Relaxed structures: V(110) on LiYF4(112) (scheelite structure)

The metal film is strained to fit the substrate, and the learned potential PET-MAD placed it. DFT then relaxed the substrate's upper half and the film's two nearest planes, with the rest of the film rigid.

The interface (48 F, 12 Li, 60 V and 12 Y atoms), relaxed in r2SCAN+rVV10:
132
Lattice="-7.2613 0 0 0 -12.9246 0 0 0 27.6438" pbc="T T F"
F -1.198 -12.116 5.5
F -1.198 -5.653 5.5
F -3.721 -7.757 5.834
F -3.721 -1.295 5.834
F -5.635 -11.895 5.938
F -5.635 -5.433 5.938
F -7.106 -8.415 6.214
F -7.106 -1.952 6.214
Li -5.363 -7.232 6.499
Li -5.363 -0.77 6.499
Y -7.234 -10.68 6.705
Li -3.734 -10.655 6.659
F -2.033 -9.696 6.669
Y -1.832 -7.395 6.69
Y -7.234 -4.217 6.705
Li -3.734 -4.193 6.659
F -2.033 -3.234 6.669
Y -1.832 -0.933 6.69
F -5.236 -9.964 7.533
F -5.236 -3.502 7.533
F -3.098 -12.146 7.56
F -3.098 -5.683 7.56
F -0.351 -12.516 7.891
F -0.351 -6.054 7.891
F -5.026 -7.472 8.483
F -5.026 -1.01 8.483
F -0.229 -9.855 8.804
F -2.23 -7.755 8.842
F -0.229 -3.393 8.804
F -2.23 -1.293 8.842
F -3.422 -10.306 9.544
F -3.422 -3.844 9.544
Y -3.631 -12.582 9.683
Li 0 -12.582 9.683
Y -5.446 -9.351 9.684
Li -1.815 -9.351 9.684
Y -3.631 -6.119 9.683
Li 0 -6.119 9.683
Y -5.446 -2.888 9.684
Li -1.815 -2.888 9.684
F -5.653 -11.619 9.819
F -5.66 -5.148 9.855
F -1.619 -12.081 10.479
F -6.851 -7.778 10.519
F -1.612 -5.647 10.501
F -6.864 -1.329 10.527
F -4.076 -7.966 10.873
F -4.062 -1.502 10.87
F -1.325 -9.614 11.545
F -1.405 -3.134 11.541
F -3.832 -11.818 11.858
F -5.848 -9.821 11.86
F -3.854 -5.342 11.888
F -5.727 -3.228 11.927
F -7.047 -12.347 12.386
F -6.995 -5.976 12.482
Li -3.55 -8.282 12.605
F -2.003 -7.275 12.625
F -2.005 -0.807 12.591
Li -5.443 -11.485 12.677
Y -1.817 -11.481 12.692
Y -7.214 -8.204 12.694
Y -1.806 -5.038 12.686
Li -3.605 -1.763 12.675
Y -7.215 -1.673 12.721
Li -5.483 -4.897 12.761
F -5.141 -0.947 13.485
F -2.963 -9.739 13.602
F -5.119 -7.974 13.556
F -0.277 -3.719 13.667
F -0.323 -10.12 13.985
F -2.893 -3.337 13.964
V -5.229 -8.028 15.544
V -5.218 -0.432 15.48
V -2.833 -9.935 15.598
V -0.232 -3.775 15.666
V -0.351 -11.628 15.781
V -0.34 -8.952 15.829
V -2.637 -7.106 15.753
V -0.348 -6.446 15.837
V -2.74 -4.624 15.761
V -2.638 -2.047 15.791
V -2.765 -12.466 15.878
V -5.108 -10.671 15.935
V -5.177 -5.593 15.947
V -5.231 -3.028 15.928
V -0.271 -1.161 15.967
V -6.371 -12.395 17.802
V -3.946 -11.557 17.84
V -1.534 -10.72 17.805
V -6.37 -9.81 17.824
V -3.948 -8.973 17.767
V -1.554 -8.118 17.814
V -6.388 -7.275 17.844
V -3.925 -6.413 17.814
V -1.522 -5.526 17.834
V -3.933 -3.828 17.827
V -1.521 -2.928 17.809
V -3.939 -1.223 17.773
V -6.371 -4.687 17.869
V -6.342 -2.096 17.856
V -1.533 -0.344 17.886
V -2.733 -12.424 19.916
V -0.313 -11.562 19.916
V -5.154 -10.701 19.916
V -2.733 -9.839 19.916
V -0.313 -8.977 19.916
V -5.154 -8.116 19.916
V -2.733 -7.254 19.916
V -0.313 -6.392 19.916
V -5.154 -5.531 19.916
V -2.733 -4.669 19.916
V -0.313 -3.808 19.916
V -5.154 -2.946 19.916
V -2.733 -2.084 19.916
V -0.313 -1.222 19.916
V -5.154 -0.361 19.916
V -6.364 -12.424 22.02
V -3.944 -11.562 22.02
V -1.523 -10.701 22.02
V -6.364 -9.839 22.02
V -3.944 -8.977 22.02
V -1.523 -8.116 22.02
V -6.364 -7.254 22.02
V -3.944 -6.392 22.02
V -1.523 -5.531 22.02
V -6.364 -4.669 22.02
V -3.944 -3.808 22.02
V -1.523 -2.946 22.02
V -6.364 -2.084 22.02
V -3.944 -1.223 22.02
V -1.523 -0.361 22.02

The substrate's slab alone (48 F, 12 Li and 12 Y atoms), relaxed in r2SCAN+rVV10:
72
Lattice="-7.2613 0 0 0 -12.9246 0 0 0 27.6438" pbc="T T F"
F -1.198 -12.116 5.5
F -1.198 -5.653 5.5
F -3.721 -7.757 5.834
F -3.721 -1.295 5.834
F -5.635 -11.895 5.938
F -5.635 -5.433 5.938
F -7.106 -8.415 6.214
F -7.106 -1.952 6.214
Li -5.363 -7.232 6.499
Li -5.363 -0.77 6.499
Y -7.234 -10.68 6.705
Li -3.734 -10.655 6.659
F -2.033 -9.696 6.669
Y -1.832 -7.395 6.69
Y -7.234 -4.217 6.705
Li -3.734 -4.193 6.659
F -2.033 -3.234 6.669
Y -1.832 -0.933 6.69
F -5.236 -9.964 7.533
F -5.236 -3.502 7.533
F -3.098 -12.146 7.56
F -3.098 -5.683 7.56
F -0.351 -12.516 7.891
F -0.351 -6.054 7.891
F -5.026 -7.472 8.483
F -5.026 -1.01 8.483
F -0.229 -9.855 8.804
F -2.23 -7.755 8.842
F -0.229 -3.393 8.804
F -2.23 -1.293 8.842
F -3.422 -10.306 9.544
F -3.422 -3.844 9.544
Y -3.631 -12.582 9.683
Li 0 -12.582 9.683
Y -5.446 -9.351 9.683
Li -1.815 -9.351 9.683
Y -3.631 -6.119 9.683
Li 0 -6.119 9.683
Y -5.446 -2.888 9.683
Li -1.815 -2.888 9.683
F -5.655 -11.627 9.822
F -5.655 -5.164 9.822
F -6.85 -7.717 10.524
F -6.85 -1.254 10.524
F -1.588 -12.08 10.564
F -1.588 -5.618 10.564
F -4.053 -7.998 10.885
F -4.053 -1.536 10.885
F -1.47 -9.419 11.475
F -1.47 -2.957 11.475
F -3.844 -11.97 11.833
F -5.983 -9.789 11.805
F -3.844 -5.508 11.833
F -5.983 -3.327 11.805
F -7.048 -12.238 12.698
Li -5.346 -11.278 12.708
Y -1.847 -11.256 12.662
Y -7.251 -8.078 12.675
F -7.048 -5.776 12.698
Li -5.346 -4.816 12.708
Y -1.847 -4.794 12.662
Y -7.251 -1.615 12.675
Li -3.722 -8.241 12.865
Li -3.722 -1.779 12.865
F -1.977 -7.059 13.152
F -1.977 -0.597 13.152
F -3.449 -10.043 13.43
F -3.449 -3.58 13.43
F -5.363 -7.718 13.534
F -5.363 -1.256 13.534
F -0.623 -9.819 13.866
F -0.623 -3.357 13.866

The strained film alone (60 V atoms), relaxed in r2SCAN+rVV10:
60
Lattice="-7.2613 0 0 0 -12.9246 0 0 0 27.6438" pbc="T T F"
V -3.609 -12.677 16.175
V -1.189 -11.816 16.175
V -6.03 -10.954 16.175
V -3.609 -10.092 16.175
V -1.189 -9.231 16.175
V -6.03 -8.369 16.175
V -3.609 -7.508 16.175
V -1.189 -6.646 16.175
V -6.03 -5.784 16.175
V -3.609 -4.923 16.175
V -1.189 -4.061 16.175
V -6.03 -3.199 16.175
V -3.609 -2.338 16.175
V -1.189 -1.476 16.175
V -6.03 -0.614 16.175
V -7.241 -12.677 18.156
V -4.82 -11.816 18.156
V -2.4 -10.954 18.156
V -7.241 -10.092 18.156
V -4.82 -9.231 18.156
V -2.4 -8.369 18.156
V -7.241 -7.508 18.156
V -4.82 -6.646 18.156
V -2.4 -5.784 18.156
V -7.241 -4.923 18.156
V -4.82 -4.061 18.156
V -2.4 -3.199 18.156
V -7.241 -2.338 18.156
V -4.82 -1.476 18.156
V -2.4 -0.614 18.156
V -3.61 -12.677 20.224
V -1.19 -11.815 20.224
V -6.031 -10.954 20.224
V -3.61 -10.092 20.224
V -1.19 -9.23 20.224
V -6.031 -8.369 20.224
V -3.61 -7.507 20.224
V -1.19 -6.645 20.224
V -6.031 -5.784 20.224
V -3.61 -4.922 20.224
V -1.19 -4.061 20.224
V -6.031 -3.199 20.224
V -3.61 -2.337 20.224
V -1.19 -1.475 20.224
V -6.031 -0.614 20.224
V -7.241 -12.677 22.329
V -4.821 -11.815 22.329
V -2.4 -10.954 22.329
V -7.241 -10.092 22.329
V -4.821 -9.23 22.329
V -2.4 -8.369 22.329
V -7.241 -7.507 22.329
V -4.821 -6.645 22.329
V -2.4 -5.784 22.329
V -7.241 -4.922 22.329
V -4.821 -4.061 22.329
V -2.4 -3.199 22.329
V -7.241 -2.337 22.329
V -4.821 -1.476 22.329
V -2.4 -0.614 22.329
